Relaxed structures: R-3m RbTbSe2(0001) on I-42d CuInSe2(110)

10 cells of RbTbSe2(0001) on 3 of CuInSe2(110), with [1-100] along [1-11]; the film is strained by −2.7% and −4.8% in the plane and +2.7% along its normal. The learned potential PET-MAD placed the film on the substrate, for up to three pairs of terminations. DFT then relaxed up to 6 Å on each side of the interface, with the rest of the substrate held and the rest of the film rigid, and the same atoms of each slab alone.

The interface (33 Cu, 33 In, 30 Rb, 126 Se and 30 Tb atoms), relaxed in r2SCAN+rVV10:
252
Lattice="7.1032 0 0 -0.067 20.0671 0 0 0 60.48" pbc="T T F"
Se 2.552 0.927 6.774
Se 0.162 7.616 6.774
Se 4.876 14.305 6.774
Se 4.715 4.078 6.941
Se 2.325 10.767 6.941
Se 7.038 17.456 6.941
In 5.195 6.515 7.645
In 2.805 13.204 7.645
In 0.415 19.893 7.645
Cu 2.667 3.074 7.662
Cu 0.277 9.763 7.662
Cu 4.99 16.452 7.662
Cu 3.309 0.126 8.883
Cu 0.919 6.815 8.883
Cu 5.632 13.504 8.883
Se 1.193 4.343 8.986
Se 5.906 11.032 8.986
Se 3.516 17.721 8.986
In 5.916 3.265 9.088
In 3.526 9.954 9.088
In 1.136 16.643 9.088
Se 5.732 0.689 9.218
Se 3.342 7.378 9.218
Se 0.952 14.067 9.218
Se 2.285 0.762 10.987
Se 6.998 7.451 10.987
Se 4.608 14.14 10.987
In 2.359 3.377 11.11
Cu 4.705 6.684 11.094
In -0.031 10.066 11.11
Cu 2.314 13.372 11.094
In 4.682 16.756 11.11
Cu 7.028 20.061 11.094
Se 4.801 4.273 11.244
Se 2.411 10.962 11.244
Se 0.021 17.651 11.244
Se 5.988 0.937 13.035
Se 3.598 7.626 13.035
Se 1.207 14.315 13.035
In 3.552 0 13.158
Cu 5.908 3.345 13.158
In 1.161 6.689 13.158
Cu 3.518 10.034 13.158
In 5.875 13.378 13.158
Cu 1.128 16.723 13.158
Se 1.099 4.08 13.282
Se 5.812 10.769 13.282
Se 3.422 17.458 13.282
Se 4.65 4.08 15.081
Se 2.26 10.769 15.081
Se 6.973 17.458 15.081
In 0 0 15.204
Cu 2.357 3.345 15.204
In 4.713 6.689 15.204
Cu -0.034 10.034 15.204
In 2.323 13.378 15.204
Cu 4.68 16.723 15.204
Se 2.436 0.937 15.328
Se 0.046 7.626 15.328
Se 4.759 14.315 15.328
Se 1.241 4.282 17.126
Se 5.954 10.971 17.126
Se 3.564 17.66 17.126
Cu 3.552 0 17.25
In 5.908 3.345 17.25
Cu 1.161 6.689 17.25
In 3.518 10.034 17.25
Cu 5.875 13.378 17.25
In 1.128 16.723 17.25
Se 5.845 0.735 17.373
Se 3.455 7.424 17.373
Se 1.065 14.113 17.373
Se 2.294 0.735 19.172
Se 7.007 7.424 19.172
Se 4.617 14.113 19.172
Cu 0 0 19.295
In 2.357 3.345 19.295
Cu 4.713 6.689 19.295
In -0.034 10.034 19.295
Cu 2.323 13.378 19.295
In 4.68 16.723 19.295
Se 4.793 4.282 19.419
Se 2.403 10.971 19.419
Se 0.012 17.66 19.419
Se 5.988 0.937 21.218
Se 3.598 7.626 21.218
Se 1.207 14.315 21.218
In 3.552 0 21.341
Cu 5.908 3.345 21.341
In 1.161 6.689 21.341
Cu 3.518 10.034 21.341
In 5.875 13.378 21.341
Cu 1.128 16.723 21.341
Se 1.099 4.08 21.465
Se 5.812 10.769 21.465
Se 3.422 17.458 21.465
Se 2.25 10.756 23.219
Se 6.94 17.472 23.212
Se 4.66 4.053 23.271
In 7.082 0.01 23.389
In 4.688 6.645 23.373
Cu 7.056 10.06 23.446
In 2.279 13.355 23.386
Se 2.416 0.954 23.524
Cu 2.333 3.401 23.495
Se 0.01 7.643 23.51
Se 4.701 14.355 23.494
Cu 4.642 16.779 23.459
Se 5.902 11.195 25.237
In 3.629 10.019 25.323
Se 3.506 17.835 25.307
Se 1.232 4.487 25.364
In 1.152 16.787 25.354
Se 5.799 0.792 25.533
In 5.995 3.431 25.463
Se 3.424 7.424 25.539
Se 0.959 14.181 25.496
Cu 0.967 6.953 25.644
Cu 5.563 13.634 25.631
Cu 3.32 0.222 25.686
In 2.865 2.733 26.504
In 0.339 9.524 26.473
In 4.984 16.192 26.649
Cu 2.752 13.245 26.684
Cu 0.338 19.856 26.805
Cu 5.03 6.388 26.931
Se 2.349 10.973 27.348
Se 6.995 17.604 27.467
Se 4.814 4.17 27.665
Se 6.973 7.367 27.747
Se 4.635 13.975 27.808
Se 2.298 0.577 27.869
Rb 6.238 1.177 29.795
Rb 1.817 5.027 29.886
Rb 1.6 13.289 29.933
Rb 2.097 17.565 29.982
Rb 1.954 9.055 30.059
Se 4.165 13.221 32.146
Se 4.157 1.151 32.235
Se 0.595 3.118 32.196
Se 4.186 5.17 32.174
Se 0.626 7.137 32.225
Se 4.235 9.175 32.241
Se 0.622 11.18 32.194
Se 0.622 15.302 32.198
Se 0.566 19.283 32.232
Se 4.216 17.258 32.27
Tb 2.972 3.17 33.788
Tb 6.511 5.154 33.798
Tb 3 7.17 33.822
Tb 6.544 9.179 33.825
Tb 3.001 11.205 33.79
Tb 6.512 13.224 33.754
Tb 2.984 15.215 33.798
Tb 6.518 17.243 33.849
Tb 2.935 19.234 33.85
Tb 6.512 1.166 33.876
Se 5.348 11.218 35.444
Se 1.763 13.207 35.435
Se 1.788 1.177 35.485
Se 5.311 3.181 35.476
Se 1.772 5.163 35.458
Se 5.348 7.168 35.471
Se 1.8 9.193 35.464
Se 5.328 15.199 35.457
Se 1.766 17.209 35.487
Se 5.285 19.223 35.51
Rb 4.146 1.159 37.885
Rb 0.588 3.166 37.885
Rb 4.133 5.172 37.885
Rb 0.574 7.179 37.885
Rb 4.119 9.186 37.885
Rb 0.561 11.193 37.885
Rb 4.106 13.199 37.885
Rb 0.547 15.206 37.885
Rb 4.092 17.213 37.885
Rb 0.534 19.219 37.885
Se 6.52 1.16 40.311
Se 2.962 3.167 40.311
Se 6.507 5.173 40.311
Se 2.949 7.18 40.311
Se 6.493 9.187 40.311
Se 2.935 11.193 40.311
Se 6.48 13.2 40.311
Se 2.922 15.207 40.311
Se 6.467 17.213 40.311
Se 2.908 19.22 40.311
Tb 1.777 1.159 41.94
Tb 5.322 3.166 41.94
Tb 1.764 5.172 41.94
Tb 5.308 7.179 41.94
Tb 1.75 9.186 41.94
Tb 5.295 11.192 41.94
Tb 1.737 13.199 41.94
Tb 5.282 15.206 41.94
Tb 1.723 17.212 41.94
Tb 5.268 19.219 41.94
Se 4.14 1.158 43.569
Se 0.582 3.165 43.569
Se 4.127 5.172 43.569
Se 0.568 7.178 43.569
Se 4.113 9.185 43.569
Se 0.555 11.192 43.569
Se 4.1 13.198 43.569
Se 0.541 15.205 43.569
Se 4.086 17.212 43.569
Se 0.528 19.219 43.569
Rb 6.514 1.159 45.995
Rb 2.955 3.166 45.995
Rb 6.5 5.172 45.995
Rb 2.942 7.179 45.995
Rb 6.487 9.186 45.995
Rb 2.929 11.193 45.995
Rb 6.474 13.199 45.995
Rb 2.915 15.206 45.995
Rb 6.46 17.213 45.995
Rb 2.902 19.219 45.995
Se 1.785 1.16 48.421
Se 5.33 3.167 48.421
Se 1.771 5.173 48.421
Se 5.316 7.18 48.421
Se 1.758 9.187 48.421
Se 5.303 11.193 48.421
Se 1.744 13.2 48.421
Se 5.289 15.207 48.421
Se 1.731 17.213 48.421
Se 5.276 19.22 48.421
Tb 4.155 1.161 50.046
Tb 0.566 3.167 50.049
Tb 4.141 5.175 50.046
Tb 0.552 7.18 50.049
Tb 4.128 9.188 50.046
Tb 0.539 11.194 50.049
Tb 4.115 13.202 50.046
Tb 0.525 15.207 50.049
Tb 4.101 17.215 50.046
Tb 0.512 19.221 50.049
Se 6.473 1.157 51.666
Se 2.955 3.165 51.658
Se 6.459 5.17 51.666
Se 2.941 7.178 51.658
Se 6.446 9.184 51.666
Se 2.928 11.192 51.658
Se 6.433 13.197 51.666
Se 2.915 15.205 51.658
Se 6.419 17.21 51.666
Se 2.901 19.218 51.658
Rb 1.73 1.158 53.809
Rb 1.717 5.171 53.809
Rb 1.704 9.184 53.809
Rb 1.69 13.198 53.809
Rb 1.677 17.211 53.809

The strained slab of R-3m RbTbSe2(0001) alone (30 Rb, 60 Se and 30 Tb atoms), relaxed in r2SCAN+rVV10:
120
Lattice="7.1032 0 0 -0.067 20.0671 0 0 0 38.4" pbc="T T F"
Rb 6.385 1.131 7.33
Rb 1.867 5.049 7.406
Rb 1.831 9.176 7.394
Rb 1.818 13.234 7.394
Rb 1.863 17.379 7.41
Se 4.158 1.164 9.507
Se 0.602 3.121 9.507
Se 4.215 5.168 9.473
Se 0.608 7.159 9.466
Se 4.2 9.19 9.465
Se 0.595 11.2 9.472
Se 4.188 13.211 9.465
Se 0.587 15.247 9.463
Se 4.185 17.233 9.481
Se 0.556 19.273 9.517
Tb 2.989 3.173 11.106
Tb 6.519 5.171 11.113
Tb 2.998 7.183 11.094
Tb 6.511 9.185 11.102
Tb 2.989 11.198 11.096
Tb 6.499 13.212 11.1
Tb 2.974 15.212 11.095
Tb 6.486 17.223 11.119
Tb 2.94 19.223 11.115
Tb 6.512 1.165 11.21
Se 1.777 5.179 12.728
Se 5.335 7.182 12.733
Se 1.771 9.187 12.719
Se 5.33 11.197 12.728
Se 1.758 13.205 12.719
Se 5.31 15.207 12.735
Se 1.742 17.21 12.733
Se 1.797 1.163 12.753
Se 5.324 3.187 12.765
Se 5.275 19.204 12.768
Rb 4.14 1.159 15.158
Rb 0.582 3.166 15.158
Rb 4.127 5.173 15.158
Rb 0.569 7.18 15.158
Rb 4.113 9.186 15.158
Rb 0.555 11.193 15.158
Rb 4.1 13.2 15.158
Rb 0.542 15.206 15.158
Rb 4.087 17.213 15.158
Rb 0.528 19.22 15.158
Se 6.514 1.16 17.585
Se 2.956 3.167 17.585
Se 6.501 5.174 17.585
Se 2.943 7.18 17.585
Se 6.488 9.187 17.585
Se 2.929 11.194 17.585
Se 6.474 13.2 17.585
Se 2.916 15.207 17.585
Se 6.461 17.214 17.585
Se 2.902 19.221 17.585
Tb 1.771 1.159 19.213
Tb 5.316 3.166 19.213
Tb 1.758 5.173 19.213
Tb 5.303 7.179 19.213
Tb 1.744 9.186 19.213
Tb 5.289 11.193 19.213
Tb 1.731 13.199 19.213
Tb 5.276 15.206 19.213
Tb 1.718 17.213 19.213
Tb 5.262 19.22 19.213
Se 4.134 1.159 20.842
Se 0.576 3.165 20.842
Se 4.121 5.172 20.842
Se 0.562 7.179 20.842
Se 4.107 9.185 20.842
Se 0.549 11.192 20.842
Se 4.094 13.199 20.842
Se 0.536 15.206 20.842
Se 4.081 17.212 20.842
Se 0.522 19.219 20.842
Rb 6.508 1.159 23.268
Rb 2.95 3.166 23.268
Rb 6.495 5.173 23.268
Rb 2.936 7.18 23.268
Rb 6.481 9.186 23.268
Rb 2.923 11.193 23.268
Rb 6.468 13.2 23.268
Rb 2.909 15.206 23.268
Rb 6.454 17.213 23.268
Rb 2.896 19.22 23.268
Se 1.779 1.16 25.694
Se 5.324 3.167 25.694
Se 1.766 5.174 25.694
Se 5.311 7.18 25.694
Se 1.752 9.187 25.694
Se 5.297 11.194 25.694
Se 1.739 13.2 25.694
Se 5.284 15.207 25.694
Se 1.725 17.214 25.694
Se 5.27 19.221 25.694
Tb 4.149 1.162 27.319
Tb 0.56 3.167 27.322
Tb 4.136 5.175 27.319
Tb 0.546 7.181 27.322
Tb 4.122 9.189 27.319
Tb 0.533 11.194 27.322
Tb 4.109 13.202 27.319
Tb 0.52 15.207 27.322
Tb 4.095 17.215 27.319
Tb 0.506 19.221 27.322
Se 6.467 1.157 28.939
Se 2.949 3.165 28.931
Se 6.454 5.17 28.939
Se 2.936 7.179 28.931
Se 6.44 9.184 28.939
Se 2.922 11.192 28.931
Se 6.427 13.197 28.939
Se 2.909 15.206 28.931
Se 6.413 17.211 28.939
Se 2.895 19.219 28.931
Rb 1.725 1.158 31.083
Rb 1.711 5.171 31.083
Rb 1.698 9.185 31.083
Rb 1.685 13.198 31.083
Rb 1.671 17.212 31.083
